Relaxed point defects in Al2SiBeN4 (Pmn21)

Each is one defect in a periodic cell, named by the atoms that it adds and removes. Nearby atoms may have rearranged, and its site needn't be the most stable one. Unless it was free, the lattice is the bulk crystal's, which may come from another functional.

One N vacancy (Al32Be16N63Si16, net moment 1 μB), relaxed in r2SCAN:
127
Lattice="-5.9988 0 9.6467 0 0 19.2935 11.9976 10.3766 -9.6467" pbc="T T T"
Al 7.499 6.894 -4.832
Be 9.029 9.555 -4.797
N 9.004 9.6 -3.024
N 7.54 6.863 -2.937
Be 5.999 6.01 -2.395
Al 7.506 8.675 -2.427
N 5.999 5.956 -0.616
N 7.46 8.696 -0.53
Al 1.505 1.708 -0.039
Be 3.005 4.365 0.021
Al 4.503 6.883 -0.008
Al 7.494 6.883 -0.008
Si 5.999 9.512 -0.015
Be 8.999 9.55 0.025
N 5.999 9.56 1.747
N 2.999 4.417 1.791
N 8.988 9.606 1.801
N 1.502 1.669 1.881
N 4.464 6.862 1.885
N 7.534 6.862 1.885
Be 0 0.841 2.11
Al 1.5 3.503 2.411
Si 3.002 6.037 2.424
Be 5.999 6.009 2.436
Al 4.496 8.67 2.418
Al 7.502 8.67 2.418
N 3.003 6.01 4.17
N 5.999 5.952 4.209
N 1.489 3.56 4.29
N 4.529 8.682 4.305
N 7.468 8.682 4.305
Al -1.339 1.724 4.829
Al 1.339 1.724 4.829
Si 0 4.343 4.828
Be 2.992 4.367 4.84
Al 4.505 6.877 4.826
Al 7.492 6.877 4.826
Si 5.999 9.544 4.837
Be 8.967 9.555 4.85
N 0 4.374 6.581
N 2.996 4.414 6.622
N 5.999 9.548 6.607
N 8.992 9.6 6.623
N -1.529 1.669 6.731
N 1.529 1.669 6.731
N 4.46 6.856 6.719
N 7.537 6.856 6.719
Si -2.989 0.843 7.242
Al -1.499 3.485 7.229
Al 1.499 3.485 7.229
Si 2.998 6.032 7.247
Al 4.497 8.669 7.238
Al 7.501 8.669 7.238
Be 0 0.824 7.271
Be 5.999 6.011 7.26
N -2.998 0.811 8.997
N 2.999 6.003 8.996
N 5.999 5.962 9.034
N 0 0.772 9.052
N -1.46 3.51 9.128
N 1.46 3.51 9.128
N 4.537 8.701 9.134
N 7.461 8.701 9.134
Al -1.499 1.697 9.65
Al 1.499 1.697 9.65
Al 4.501 6.886 9.645
Al 7.497 6.886 9.645
Si 0 4.337 9.66
Be 2.994 4.365 9.667
Si 5.999 9.527 9.666
Be 8.997 9.55 9.671
N 0 4.365 11.41
N 2.999 4.417 11.438
N 5.999 9.563 11.416
N 9.008 9.606 11.448
N -1.566 1.673 11.55
N 1.566 1.673 11.55
N 4.456 6.867 11.538
N 7.542 6.867 11.538
Si -3.027 0.843 12.083
Be 0 0.82 12.095
Al -1.507 3.49 12.059
Al 1.507 3.49 12.059
Si 2.997 6.037 12.071
Be 5.999 6.021 12.086
Al 4.492 8.681 12.057
Al 7.506 8.681 12.057
N -3.089 0.835 13.83
N 2.995 6.01 13.817
N 0 0.784 13.863
N -1.463 3.511 13.949
N 1.463 3.511 13.949
N 5.999 5.974 13.856
N 4.534 8.716 13.95
N 7.463 8.716 13.95
Al -1.534 1.698 14.46
Al 1.534 1.698 14.46
Si 0 4.331 14.481
Be 3.006 4.367 14.486
Al 4.499 6.894 14.461
Si 5.999 9.536 14.481
N 0 4.368 16.23
N 5.999 9.561 16.232
N 3.003 4.414 16.269
N -1.546 1.67 16.359
N 1.546 1.67 16.359
N 4.457 6.863 16.357
Si -3.01 0.843 16.889
Be 0 0.824 16.887
Al -1.507 3.488 16.866
Al 1.507 3.488 16.866
Si 3.001 6.032 16.893
Al 4.492 8.675 16.867
N -3.001 0.811 18.644
N 3 6.003 18.643
N 0 0.769 18.683
N -1.46 3.515 18.764
N 1.46 3.515 18.764
N 4.537 8.696 18.763
Al -1.505 1.708 19.255
Si 0 4.343 19.301
N 0 4.378 21.048
N -1.502 1.669 21.174
Si -2.972 0.843 21.73
Al -1.5 3.503 21.705
N -2.91 0.835 23.477
N -1.489 3.56 23.584
